Relaxed structures from a DFT study of an O dangling bond (backed by one Si) near the interface of SiO2 on Si(110) (model 2)

They can include metastable forms and reference structures, such as a clean host or a free molecule. Learned potentials proposed many of the starting structures, and made any amorphous part.

A periodic cell (H3O73Si153, charge -1), relaxed in r2SCAN:
229
Lattice="10.8886 0 0 0 11.5491 0 0.126 0.4346 30.8014" pbc="T T T"
Si 4.12 6.376 0.404
O 0.706 4.491 0.505
O 9.389 5.957 0.476
O 9.509 10.418 0.487
O 5.559 7.052 0.754
H 0.545 7.721 0.813
O 5.727 0.23 0.851
O 7.434 8.921 1.135
Si 2.691 2.084 1.627
Si 1.319 0.121 1.661
Si 8.13 2.276 1.692
Si 6.749 4.111 1.696
Si 8.33 5.876 1.749
Si 6.741 7.571 1.744
Si 8.413 10.117 1.671
Si 1.474 4.094 1.889
Si 2.611 9.716 1.895
Si 6.913 0.328 1.979
Si 1.305 7.808 2.094
Si 2.773 5.991 2.217
Si 4.093 2.103 3.608
Si 9.54 2.122 3.632
Si 0.018 0.181 3.65
Si 5.47 4.042 3.7
Si 4.149 9.794 3.699
Si 9.536 9.798 3.738
Si 5.493 0.199 3.83
Si 0.049 4.01 3.769
Si 9.521 5.888 3.78
Si 5.551 7.886 3.79
Si 10.805 7.836 3.905
Si 4.192 5.981 4.002
Si 1.392 0.184 5.591
Si 2.775 2.096 5.599
Si 8.212 2.102 5.617
Si 2.769 9.803 5.633
Si 6.826 0.198 5.746
Si 1.408 4.01 5.696
Si 6.81 3.991 5.653
Si 8.159 5.917 5.685
Si 1.392 7.877 5.73
Si 6.867 7.892 5.714
Si 8.193 9.833 5.677
Si 2.747 5.948 5.817
Si 0.055 0.182 7.553
Si 4.098 2.092 7.579
Si 9.566 2.096 7.56
Si 0.042 4.017 7.617
Si 5.468 4.007 7.605
Si 9.559 5.938 7.59
Si 5.478 7.879 7.618
Si 10.915 7.878 7.63
Si 4.106 9.802 7.591
Si 9.57 9.815 7.593
Si 5.468 0.18 7.651
Si 4.124 5.944 7.699
Si 1.391 0.176 9.5
Si 2.753 2.1 9.526
Si 8.21 2.096 9.5
Si 6.84 4.012 9.533
Si 8.204 5.938 9.518
Si 1.392 7.869 9.544
Si 6.848 7.873 9.532
Si 2.752 9.799 9.525
Si 8.208 9.802 9.526
Si 6.842 0.174 9.556
Si 1.391 4.022 9.559
Si 2.756 5.944 9.604
Si 10.919 0.177 11.428
Si 9.561 2.105 11.434
Si 5.481 0.175 11.473
Si 4.122 2.099 11.462
Si 5.491 4.019 11.483
Si 10.934 4.018 11.498
Si 4.125 5.936 11.516
Si 9.556 5.939 11.452
Si 5.48 7.868 11.451
Si 10.923 7.863 11.454
Si 4.121 9.796 11.453
Si 9.562 9.793 11.457
Si 1.409 11.719 13.337
Si 6.85 0.192 13.385
Si 2.792 2.078 13.417
Si 8.201 2.12 13.356
Si 1.414 3.997 13.443
Si 6.824 4.033 13.442
Si 8.197 5.953 13.376
Si 1.419 7.841 13.351
Si 6.812 7.874 13.383
Si 2.757 9.79 13.378
Si 8.18 9.799 13.374
Si 2.78 5.919 13.453
Si 0.065 7.873 15.246
Si 10.93 11.718 15.239
Si 9.554 2.096 15.271
Si 9.583 5.919 15.278
Si 5.423 7.884 15.295
Si 9.586 9.774 15.257
Si 4.108 9.858 15.314
Si 5.544 11.693 15.335
Si 4.139 2.077 15.38
Si 5.476 4.01 15.419
Si 10.94 4.002 15.379
Si 4.076 5.934 15.437
Si 8.16 5.829 17.145
Si 6.843 7.778 17.148
Si 1.476 8.074 17.111
Si 1.309 0.332 17.212
Si 8.194 1.981 17.19
Si 6.968 11.554 17.236
Si 2.744 2.178 17.305
Si 8.384 9.581 17.268
Si 2.823 9.977 17.296
Si 6.774 3.91 17.416
Si 1.314 4.073 17.408
Si 2.652 6.033 17.364
O 0.112 0.584 18.345
O 9.518 9.287 18.468
Si 9.835 1.641 18.833
Si 10.914 8.478 18.853
Si 9.418 5.798 19.1
Si 5.517 7.762 19.081
Si 5.613 11.799 19.128
O 10.619 6.926 19.232
Si 4.334 9.807 19.179
Si 4.013 1.96 19.292
Si 10.683 3.776 19.28
Si 3.967 5.986 19.321
Si 5.308 4.021 19.408
O 0.87 9.217 20.034
O 9.21 0.976 20.2
O 6.654 7.6 20.258
O 6.596 0.618 20.406
H 3.53 9.776 20.426
Si 7.988 6.76 20.672
O 1.537 11.637 20.886
Si 7.881 1.382 21.036
O 7.793 3.001 20.953
Si 2.665 1.242 21.187
O 8.988 7.894 21.254
Si 0.725 3.725 21.439
Si 6.708 4.139 21.365
O 1.441 5.173 21.439
Si 1.006 10.168 21.356
Si 2.872 5.919 21.461
O 1.841 2.563 21.614
O 7.462 5.561 21.639
O 10.399 10.107 21.981
O 2.556 7.313 22.18
Si 9.133 9.134 22.286
O 7.771 10.012 22.262
O 3.634 0.754 22.39
O 3.863 5.022 22.364
O 2.1 9.74 22.476
O 7.921 1.022 22.595
O 10.607 3.603 22.729
O 6.034 3.799 22.812
Si 2.831 8.511 23.233
Si 7.378 11.209 23.29
O 4.453 8.547 23.443
Si 4.949 4.772 23.543
O 5.786 11.246 23.521
O 9.305 8.445 23.705
Si 4.434 0.555 23.797
O 5.568 6.183 23.985
H 4.81 1.845 24.346
Si 10.98 3.405 24.309
O 1.707 3.541 24.39
Si 5.356 7.693 24.55
O 8.218 11.072 24.646
O 2.157 8.334 24.708
O 6.82 8.363 24.661
O 4.25 4.012 24.788
O 10.585 1.925 24.851
O 3.491 11.326 24.893
Si 8.384 8.012 24.97
O 8.675 6.451 25.14
O 2.542 5.897 25.188
Si 2.756 4.32 25.338
O 10.302 4.475 25.302
Si 2.824 7.348 25.841
O 4.401 7.693 25.86
O 9.014 8.979 26.115
Si 8.678 10.554 26.107
Si 9.65 5.683 26.166
Si 10.228 1.55 26.397
Si 3.336 11.439 26.511
O 9.933 11.499 26.547
O 10.828 6.696 26.617
O 8.88 2.335 26.769
O 3.114 1.431 26.93
O 2.464 3.911 26.871
O 2.016 10.627 27.019
O 6.409 1.488 27.077
O 6.624 6.731 27.131
O 7.401 10.624 27.064
O 6.753 3.963 27.154
O 4.74 10.962 27.183
O 0.579 2.042 27.343
O 2.259 7.371 27.357
O 8.866 5.272 27.501
Si 2.117 2.507 27.595
Si 7.489 2.603 27.551
Si 6.207 11.527 27.588
Si 7.21 5.449 27.735
Si 0.714 7.294 27.889
O 0.386 8.845 28.229
Si 1.299 10.165 28.412
O 7.902 2.49 29.146
O 2.463 2.728 29.171
O 0.368 6.394 29.203
O 0.367 11.228 29.198
O 6.449 11.584 29.18
O 6.938 5.171 29.38
O 2.532 10 29.411
O 9.753 4.218 29.842
O 3.987 0.807 29.921
O 5.114 3.127 29.915
O 10.225 1.703 30.226
Si 3.683 2.386 30.204
Si 9.057 2.815 30.24
Si 5.811 4.556 30.337
O 4.474 5.487 30.331
O 3.419 7.863 30.313
Si 5.333 11.537 30.305
Si 10.548 5.515 30.366
O 4.964 9.982 30.453
Si 3.446 9.456 30.586
Si 10.798 11.806 30.638

A periodic cell (H3O73Si153, charge -1), relaxed in r2SCAN:
229
Lattice="10.8886 0 0 0 11.5491 0 0.126 0.4346 30.8014" pbc="T T T"
Si 4.141 6.481 0.378
O 0.724 4.551 0.513
O 9.43 6.07 0.455
O 9.513 10.496 0.483
O 5.586 7.14 0.736
H 0.567 7.811 0.782
O 5.729 0.343 0.856
O 7.443 9.004 1.128
Si 1.324 0.222 1.606
Si 2.728 2.175 1.589
Si 6.785 4.203 1.564
Si 8.141 2.343 1.652
Si 8.363 5.962 1.723
Si 6.761 7.652 1.741
Si 8.421 10.198 1.668
Si 1.506 4.17 1.891
Si 2.624 9.818 1.875
Si 6.921 0.41 1.98
Si 1.327 7.899 2.063
Si 2.794 6.078 2.188
Si 0.038 0.259 3.613
Si 4.117 2.181 3.577
Si 9.553 2.198 3.602
Si 5.5 4.122 3.609
Si 4.158 9.871 3.686
Si 9.556 9.873 3.723
Si 5.505 0.272 3.827
Si 0.071 4.079 3.76
Si 9.544 5.957 3.761
Si 5.563 7.961 3.779
Si 10.827 7.909 3.877
Si 4.213 6.05 3.972
Si 1.407 0.25 5.563
Si 2.796 2.161 5.575
Si 8.226 2.166 5.59
Si 6.823 4.056 5.595
Si 2.78 9.864 5.619
Si 6.844 0.26 5.737
Si 1.424 4.068 5.689
Si 8.176 5.979 5.663
Si 1.408 7.934 5.711
Si 6.883 7.956 5.7
Si 8.212 9.896 5.664
Si 2.767 6.005 5.794
Si 0.07 0.234 7.53
Si 9.577 2.147 7.541
Si 5.482 0.228 7.639
Si 4.113 2.142 7.559
Si 0.055 4.066 7.608
Si 5.485 4.057 7.564
Si 9.57 5.986 7.578
Si 0.042 7.924 7.615
Si 5.492 7.928 7.606
Si 4.118 9.851 7.578
Si 9.587 9.864 7.581
Si 4.138 5.992 7.681
Si 1.402 0.213 9.483
Si 6.853 0.209 9.546
Si 2.766 2.137 9.51
Si 8.221 2.132 9.485
Si 6.849 4.048 9.506
Si 8.215 5.973 9.509
Si 1.403 7.903 9.535
Si 6.858 7.909 9.524
Si 2.763 9.834 9.513
Si 8.222 9.838 9.515
Si 1.402 4.058 9.552
Si 2.77 5.978 9.591
Si 10.928 0.199 11.413
Si 9.568 2.128 11.423
Si 9.563 5.96 11.45
Si 5.489 7.888 11.447
Si 10.932 7.883 11.45
Si 4.128 9.816 11.446
Si 9.571 9.813 11.45
Si 5.49 0.196 11.464
Si 4.13 2.12 11.451
Si 0.054 4.04 11.492
Si 5.501 4.041 11.465
Si 4.133 5.957 11.508
Si 8.207 2.127 13.349
Si 1.415 11.726 13.326
Si 6.856 0.198 13.378
Si 2.796 2.087 13.405
Si 1.417 4.006 13.441
Si 6.83 4.041 13.431
Si 2.786 5.926 13.45
Si 8.206 5.96 13.381
Si 1.422 7.846 13.355
Si 6.817 7.879 13.385
Si 2.761 9.795 13.372
Si 8.187 9.803 13.369
Si 10.93 11.705 15.226
Si 9.559 2.088 15.267
Si 9.58 5.909 15.296
Si 0.069 7.861 15.259
Si 5.427 7.875 15.302
Si 4.109 9.847 15.31
Si 9.587 9.762 15.256
Si 5.542 11.684 15.324
Si 4.144 2.072 15.368
Si 5.481 4.005 15.411
Si 10.946 3.996 15.382
Si 4.075 5.928 15.441
Si 1.464 8.056 17.143
Si 1.315 0.306 17.194
Si 8.194 1.951 17.183
Si 8.158 5.806 17.175
Si 6.84 7.753 17.164
Si 6.961 11.529 17.223
Si 2.744 2.15 17.29
Si 8.375 9.56 17.264
Si 2.826 9.948 17.295
Si 6.77 3.877 17.414
Si 1.318 4.051 17.417
Si 2.659 6.017 17.384
O 0.129 0.563 18.335
O 9.497 9.274 18.473
Si 9.833 1.599 18.828
Si 10.89 8.475 18.884
Si 9.406 5.782 19.146
Si 5.55 7.718 19.126
Si 5.61 11.732 19.12
Si 4.33 9.752 19.184
Si 3.984 1.868 19.283
Si 10.665 3.744 19.275
Si 3.991 5.937 19.34
O 10.59 6.928 19.27
Si 5.279 3.932 19.392
O 0.804 9.225 20.079
O 9.216 0.897 20.177
O 6.709 7.584 20.288
O 6.598 0.515 20.4
H 3.502 9.758 20.416
Si 7.99 6.687 20.767
Si 7.887 1.27 21.033
O 7.778 2.888 20.95
O 1.421 11.601 21.009
Si 2.62 1.159 21.195
Si 6.673 4.012 21.334
Si 0.73 3.677 21.415
O 1.418 5.139 21.404
Si 2.861 5.857 21.462
O 8.989 7.691 21.53
Si 0.931 10.101 21.455
O 1.874 2.541 21.567
O 7.391 5.44 21.613
O 2.551 7.243 22.199
O 10.393 9.899 22.183
O 7.773 9.867 22.339
O 3.627 0.694 22.376
O 3.809 4.918 22.371
O 2.116 9.687 22.488
O 7.95 0.893 22.584
Si 9.104 8.946 22.57
O 10.654 3.524 22.736
O 5.987 3.674 22.779
Si 2.822 8.454 23.236
Si 7.392 11.098 23.315
O 4.442 8.501 23.429
Si 4.945 4.69 23.505
O 5.792 11.193 23.519
Si 4.451 0.518 23.772
O 5.591 6.115 23.862
O 9.168 8.401 24.039
H 4.83 1.82 24.292
Si 0.193 3.273 24.288
O 1.816 3.354 24.348
Si 5.339 7.601 24.476
O 2.19 8.283 24.73
O 6.761 8.277 24.704
O 8.216 11.01 24.684
O 10.616 1.819 24.832
O 4.294 4.008 24.822
O 3.511 11.327 24.897
O 2.459 5.814 25.113
O 8.849 6.271 25.057
Si 2.765 4.251 25.301
O 10.538 4.362 25.344
Si 8.199 7.768 25.361
Si 2.825 7.229 25.81
O 4.427 7.451 25.817
Si 9.854 5.605 26.102
Si 8.667 10.485 26.145
Si 10.234 1.473 26.381
O 8.887 8.91 26.357
Si 3.352 11.476 26.505
O 10.939 6.705 26.579
O 9.953 11.427 26.552
O 8.883 2.28 26.727
O 2.433 3.918 26.846
O 7.238 6.931 26.792
O 3.112 1.467 26.919
O 6.893 4.123 26.941
O 2.038 10.655 27.004
O 6.351 1.65 27.068
O 7.402 10.774 27.085
O 4.76 11.051 27.207
O 0.569 2.01 27.333
O 2.347 7.293 27.356
Si 7.51 2.717 27.453
O 9.078 5.214 27.48
Si 7.46 5.551 27.548
Si 2.091 2.52 27.58
Si 6.211 11.676 27.586
Si 0.796 7.287 27.875
O 0.491 8.836 28.221
Si 1.329 10.201 28.398
O 7.868 2.716 29.07
O 6.858 5.437 29.101
O 2.437 2.786 29.152
O 0.413 6.408 29.188
O 0.347 11.225 29.174
O 6.479 11.758 29.178
O 2.567 10.13 29.407
O 5.11 3.288 29.77
O 4.021 0.935 29.9
O 9.744 4.298 29.889
O 10.16 1.727 30.093
Si 3.707 2.514 30.147
Si 9.039 2.88 30.192
Si 5.845 4.716 30.151
O 4.505 5.632 30.251
O 3.451 7.986 30.298
Si 5.36 11.664 30.294
Si 10.577 5.583 30.373
O 5.001 10.104 30.425
Si 3.484 9.577 30.575
Si 10.781 11.87 30.583

A periodic cell (H3O73Si153, net moment 1 μB), relaxed in r2SCAN:
229
Lattice="10.8886 0 0 0 11.5491 0 0.126 0.4346 30.8014" pbc="T T T"
Si 4.115 6.374 0.405
O 0.703 4.492 0.503
O 9.386 5.956 0.471
O 9.507 10.418 0.486
O 5.728 0.232 0.846
O 5.555 7.047 0.758
H 0.539 7.721 0.808
O 7.433 8.918 1.135
Si 2.686 2.081 1.625
Si 1.316 0.12 1.658
Si 8.134 2.272 1.694
Si 6.75 4.108 1.706
Si 8.331 5.873 1.745
Si 6.738 7.57 1.742
Si 8.411 10.115 1.666
Si 1.471 4.093 1.884
Si 2.606 9.715 1.891
Si 6.91 0.328 1.975
Si 1.301 7.809 2.088
Si 2.767 5.99 2.217
Si 0.018 0.178 3.649
Si 4.087 2.103 3.605
Si 9.539 2.124 3.632
Si 5.466 4.038 3.702
Si 4.144 9.795 3.694
Si 9.535 9.8 3.734
Si 5.49 0.197 3.826
Si 0.048 4.009 3.767
Si 9.52 5.889 3.777
Si 5.548 7.886 3.791
Si 10.804 7.834 3.902
Si 4.187 5.985 4.001
Si 1.39 0.185 5.589
Si 2.774 2.093 5.598
Si 8.211 2.098 5.615
Si 2.769 9.8 5.631
Si 6.824 0.199 5.741
Si 1.404 4.012 5.694
Si 6.807 3.994 5.654
Si 8.159 5.915 5.683
Si 1.388 7.88 5.727
Si 6.865 7.894 5.711
Si 8.195 9.83 5.676
Si 2.745 5.946 5.82
Si 0.056 0.179 7.552
Si 5.47 0.175 7.649
Si 4.097 2.094 7.576
Si 9.563 2.099 7.558
Si 0.042 4.013 7.618
Si 5.47 4.003 7.607
Si 9.557 5.94 7.589
Si 5.479 7.875 7.62
Si 10.916 7.874 7.632
Si 4.105 9.804 7.589
Si 9.569 9.818 7.592
Si 4.121 5.947 7.7
Si 1.39 0.178 9.499
Si 2.756 2.096 9.526
Si 8.212 2.092 9.502
Si 6.838 4.014 9.535
Si 8.206 5.934 9.521
Si 1.391 7.871 9.544
Si 6.847 7.874 9.531
Si 2.754 9.795 9.525
Si 8.211 9.798 9.528
Si 6.841 0.176 9.554
Si 1.39 4.023 9.559
Si 2.758 5.94 9.609
Si 10.922 0.172 11.428
Si 9.561 2.106 11.435
Si 5.484 0.171 11.475
Si 4.121 2.1 11.464
Si 0.049 4.013 11.501
Si 5.494 4.015 11.489
Si 4.124 5.938 11.52
Si 9.557 5.939 11.453
Si 5.482 7.864 11.455
Si 10.925 7.859 11.458
Si 4.12 9.797 11.453
Si 9.563 9.794 11.457
Si 1.41 11.72 13.338
Si 6.851 0.192 13.386
Si 2.794 2.075 13.42
Si 8.204 2.115 13.359
Si 1.413 3.998 13.446
Si 6.826 4.033 13.447
Si 8.201 5.949 13.38
Si 1.42 7.844 13.353
Si 6.815 7.873 13.384
Si 2.76 9.787 13.381
Si 8.184 9.794 13.377
Si 2.781 5.916 13.46
Si 10.933 11.715 15.24
Si 9.555 2.096 15.274
Si 9.585 5.92 15.28
Si 0.069 7.87 15.252
Si 5.426 7.88 15.297
Si 9.588 9.776 15.258
Si 4.112 9.857 15.315
Si 5.548 11.689 15.338
Si 4.141 2.076 15.383
Si 5.48 4.006 15.424
Si 10.942 3.998 15.384
Si 4.077 5.933 15.441
Si 8.162 5.825 17.148
Si 6.845 7.775 17.148
Si 1.48 8.074 17.114
Si 1.313 0.331 17.214
Si 8.196 1.978 17.192
Si 6.969 11.554 17.238
Si 2.748 2.176 17.308
Si 8.385 9.577 17.269
Si 2.828 9.974 17.297
Si 6.775 3.909 17.421
Si 1.315 4.071 17.412
Si 2.653 6.03 17.368
O 0.114 0.579 18.342
O 9.52 9.285 18.465
Si 9.839 1.637 18.836
Si 10.915 8.477 18.855
Si 9.424 5.794 19.1
Si 5.516 7.759 19.081
Si 5.614 11.799 19.132
O 10.626 6.922 19.225
Si 4.337 9.807 19.181
Si 4.016 1.964 19.296
Si 10.685 3.772 19.282
Si 3.967 5.985 19.322
Si 5.312 4.023 19.413
O 0.869 9.219 20.033
O 9.212 0.972 20.199
O 6.652 7.591 20.256
O 6.599 0.62 20.405
H 3.53 9.771 20.425
Si 7.992 6.761 20.669
O 1.536 11.642 20.88
Si 7.884 1.383 21.036
O 7.799 3.002 20.951
Si 2.663 1.245 21.188
O 8.99 7.907 21.23
Si 0.725 3.728 21.442
Si 6.718 4.142 21.367
O 1.436 5.18 21.434
Si 1.003 10.175 21.353
Si 2.869 5.92 21.461
O 1.842 2.567 21.616
O 7.476 5.563 21.641
O 10.395 10.114 21.977
O 2.563 7.314 22.182
Si 9.131 9.138 22.274
O 7.768 10.012 22.265
O 3.635 0.754 22.385
O 3.857 5.014 22.357
O 2.095 9.744 22.473
O 7.923 1.024 22.595
O 10.605 3.608 22.729
O 6.038 3.804 22.81
Si 2.829 8.519 23.229
Si 7.378 11.213 23.29
O 4.452 8.566 23.434
Si 4.947 4.775 23.535
O 5.787 11.252 23.524
O 9.304 8.423 23.683
Si 4.433 0.56 23.794
O 5.564 6.194 23.963
H 4.806 1.852 24.342
Si 10.975 3.41 24.309
O 1.701 3.546 24.394
Si 5.352 7.703 24.528
O 8.22 11.075 24.645
O 2.164 8.341 24.708
O 6.818 8.364 24.668
O 4.252 4.023 24.787
O 10.578 1.932 24.852
O 3.489 11.332 24.89
Si 8.388 8.021 24.954
O 2.534 5.901 25.185
O 8.645 6.459 25.168
Si 2.755 4.325 25.336
O 10.287 4.483 25.298
Si 2.827 7.349 25.836
O 4.41 7.681 25.851
O 9.025 8.983 26.098
Si 8.681 10.556 26.104
Si 9.648 5.691 26.166
Si 10.232 1.552 26.398
Si 3.337 11.441 26.506
O 10.828 6.699 26.615
O 9.931 11.503 26.55
O 8.889 2.343 26.784
O 3.125 1.432 26.935
O 2.471 3.913 26.871
O 2.015 10.632 27.015
O 6.417 1.477 27.074
O 7.403 10.611 27.063
O 6.758 3.955 27.173
O 6.618 6.72 27.192
O 4.74 10.955 27.177
O 0.586 2.041 27.34
O 2.263 7.375 27.353
O 8.867 5.287 27.512
Si 2.122 2.509 27.592
Si 7.493 2.587 27.558
Si 6.207 11.515 27.583
Si 7.225 5.419 27.774
Si 0.718 7.296 27.885
O 0.386 8.847 28.226
Si 1.299 10.167 28.405
O 7.899 2.481 29.156
O 2.463 2.729 29.171
O 0.369 6.395 29.199
O 0.368 11.228 29.196
O 6.445 11.575 29.176
O 6.939 5.161 29.407
O 2.532 9.999 29.406
O 9.75 4.218 29.839
O 3.983 0.801 29.923
O 5.112 3.119 29.924
O 10.229 1.705 30.231
Si 3.678 2.379 30.202
Si 9.06 2.814 30.241
O 4.473 5.481 30.339
O 3.417 7.86 30.311
Si 5.331 11.533 30.302
Si 5.803 4.543 30.357
Si 10.548 5.516 30.36
O 4.962 9.979 30.462
Si 3.443 9.453 30.58
Si 10.798 11.804 30.634

A periodic cell (H3O73Si153, charge -1), relaxed in HSE06:
229
Lattice="10.8886 0 0 0 11.5491 0 0.126 0.4346 30.8014" pbc="T T T"
Si 4.134 6.389 0.434
O 0.717 4.506 0.531
O 9.394 5.95 0.496
O 9.522 10.409 0.517
O 5.573 7.053 0.788
H 0.555 7.724 0.847
O 5.763 0.246 0.855
O 7.45 8.92 1.181
Si 2.685 2.085 1.641
Si 1.319 0.121 1.686
Si 8.138 2.282 1.717
Si 6.756 4.115 1.718
Si 8.427 10.117 1.701
Si 8.339 5.873 1.769
Si 6.754 7.57 1.776
Si 1.481 4.101 1.911
Si 2.61 9.719 1.932
Si 6.929 0.332 1.999
Si 1.315 7.808 2.126
Si 2.783 5.994 2.241
Si 4.094 2.105 3.617
Si 0.022 0.187 3.671
Si 9.546 2.129 3.652
Si 5.472 4.042 3.715
Si 4.155 9.796 3.723
Si 5.496 0.203 3.839
Si 0.056 4.014 3.788
Si 9.528 5.889 3.8
Si 5.554 7.886 3.812
Si 9.548 9.803 3.763
Si 10.81 7.837 3.929
Si 4.199 5.982 4.026
Si 1.398 0.188 5.604
Si 2.78 2.099 5.609
Si 8.214 2.105 5.628
Si 2.772 9.806 5.647
Si 1.415 4.011 5.71
Si 6.813 3.992 5.664
Si 8.16 5.918 5.696
Si 1.399 7.879 5.747
Si 6.873 7.894 5.729
Si 8.195 9.837 5.69
Si 6.829 0.202 5.754
Si 2.749 5.95 5.834
Si 0.057 0.184 7.559
Si 4.101 2.095 7.584
Si 9.569 2.099 7.566
Si 0.043 4.018 7.624
Si 5.47 4.009 7.611
Si 9.563 5.939 7.596
Si 5.478 7.881 7.626
Si 10.916 7.88 7.639
Si 4.11 9.805 7.599
Si 9.574 9.818 7.6
Si 5.47 0.182 7.655
Si 4.128 5.946 7.709
Si 1.393 0.178 9.502
Si 2.753 2.102 9.527
Si 8.21 2.098 9.5
Si 6.842 4.014 9.533
Si 8.204 5.939 9.518
Si 1.393 7.871 9.547
Si 6.85 7.874 9.533
Si 2.752 9.801 9.526
Si 8.209 9.805 9.526
Si 6.845 0.177 9.555
Si 1.393 4.024 9.561
Si 2.756 5.946 9.607
Si 10.917 0.179 11.422
Si 9.562 2.108 11.428
Si 9.557 5.94 11.447
Si 5.479 7.869 11.445
Si 4.121 9.797 11.448
Si 5.479 0.177 11.466
Si 4.122 2.1 11.458
Si 5.49 4.02 11.478
Si 10.934 4.02 11.495
Si 4.126 5.937 11.513
Si 10.921 7.865 11.451
Si 9.562 9.794 11.452
Si 8.197 2.123 13.344
Si 1.419 7.842 13.342
Si 1.409 11.721 13.326
Si 6.849 0.195 13.373
Si 2.789 2.079 13.407
Si 1.413 3.998 13.435
Si 6.822 4.035 13.432
Si 2.777 5.92 13.444
Si 8.195 5.954 13.366
Si 6.811 7.874 13.373
Si 2.753 9.791 13.366
Si 8.176 9.8 13.361
Si 0.062 7.872 15.231
Si 9.585 9.775 15.236
Si 10.924 11.721 15.22
Si 9.552 2.098 15.251
Si 9.581 5.917 15.262
Si 5.416 7.886 15.277
Si 4.104 9.861 15.295
Si 5.539 11.695 15.316
Si 4.136 2.079 15.367
Si 5.471 4.011 15.402
Si 10.939 4.001 15.366
Si 4.072 5.935 15.424
Si 8.148 5.822 17.119
Si 6.841 7.775 17.121
Si 1.473 8.079 17.093
Si 1.304 0.342 17.189
Si 8.188 1.982 17.163
Si 8.379 9.581 17.239
Si 6.964 11.554 17.208
Si 2.742 2.182 17.29
Si 2.646 6.034 17.344
Si 2.816 9.983 17.27
Si 6.763 3.904 17.396
Si 1.308 4.075 17.396
O 0.113 0.609 18.319
O 9.515 9.294 18.434
Si 9.828 1.654 18.807
Si 10.903 8.482 18.826
Si 5.512 7.758 19.047
Si 9.403 5.801 19.072
Si 4.33 9.805 19.142
Si 5.608 11.795 19.097
O 10.598 6.932 19.191
Si 4.003 1.95 19.281
Si 10.671 3.787 19.264
Si 3.969 5.981 19.292
Si 5.298 4.011 19.384
O 0.853 9.211 20.015
O 9.202 0.986 20.168
O 6.643 7.595 20.227
O 6.596 0.605 20.369
H 3.529 9.773 20.389
Si 7.973 6.758 20.643
O 7.772 2.99 20.926
O 1.535 11.611 20.883
Si 7.871 1.375 21.004
Si 2.647 1.227 21.183
O 8.966 7.891 21.233
Si 6.696 4.132 21.339
Si 0.996 10.146 21.345
Si 0.716 3.726 21.424
O 1.463 5.155 21.393
Si 2.886 5.908 21.434
O 1.806 2.541 21.587
O 7.448 5.554 21.599
O 10.391 10.083 21.971
O 2.563 7.287 22.17
O 3.881 5.014 22.328
Si 9.118 9.121 22.272
O 7.764 10.006 22.256
O 3.607 0.757 22.396
O 2.085 9.704 22.461
O 7.911 1.011 22.561
O 10.613 3.637 22.726
O 6.039 3.801 22.794
Si 2.822 8.485 23.224
Si 7.364 11.209 23.269
O 4.441 8.535 23.439
Si 4.95 4.768 23.521
O 5.773 11.252 23.493
O 9.283 8.421 23.683
Si 4.421 0.551 23.793
O 5.554 6.179 23.976
H 4.803 1.84 24.34
Si 10.972 3.436 24.306
O 1.697 3.55 24.393
Si 5.345 7.685 24.544
O 8.189 11.084 24.632
O 2.151 8.307 24.698
O 6.807 8.352 24.662
O 10.565 1.96 24.845
O 4.245 4.002 24.757
O 3.495 11.322 24.902
Si 8.373 8.018 24.961
O 2.55 5.884 25.198
O 8.664 6.464 25.163
Si 2.762 4.31 25.332
O 10.297 4.504 25.301
Si 2.82 7.336 25.841
O 4.394 7.688 25.855
O 9.012 9 26.083
Si 8.675 10.572 26.085
Si 9.64 5.696 26.182
Si 10.232 1.566 26.389
Si 3.349 11.428 26.52
O 9.933 11.515 26.509
O 10.813 6.707 26.645
O 8.895 2.345 26.8
O 3.126 1.415 26.942
O 2.492 3.89 26.863
O 6.429 1.487 27.106
O 2.041 10.614 27.051
O 7.42 10.635 27.067
O 6.758 3.954 27.185
O 6.605 6.717 27.168
O 4.761 10.961 27.177
O 0.597 2.037 27.326
O 2.254 7.359 27.354
O 8.859 5.274 27.512
Si 2.132 2.496 27.594
Si 7.504 2.603 27.58
Si 6.22 11.524 27.598
Si 7.206 5.443 27.761
Si 0.717 7.29 27.907
O 0.411 8.841 28.261
Si 1.317 10.163 28.442
O 7.917 2.488 29.173
O 2.474 2.719 29.169
O 0.373 6.39 29.221
O 0.372 11.221 29.22
O 6.449 11.56 29.189
O 6.943 5.163 29.405
O 2.539 10.013 29.454
O 4.005 0.817 29.949
O 9.773 4.21 29.871
O 5.104 3.145 29.951
Si 3.683 2.39 30.219
O 10.226 1.692 30.26
Si 9.069 2.812 30.266
Si 5.347 11.543 30.326
Si 5.813 4.566 30.362
O 4.486 5.506 30.358
Si 10.557 5.515 30.388
O 3.433 7.88 30.352
O 4.967 9.998 30.505
Si 3.453 9.469 30.627
Si 10.803 11.797 30.66
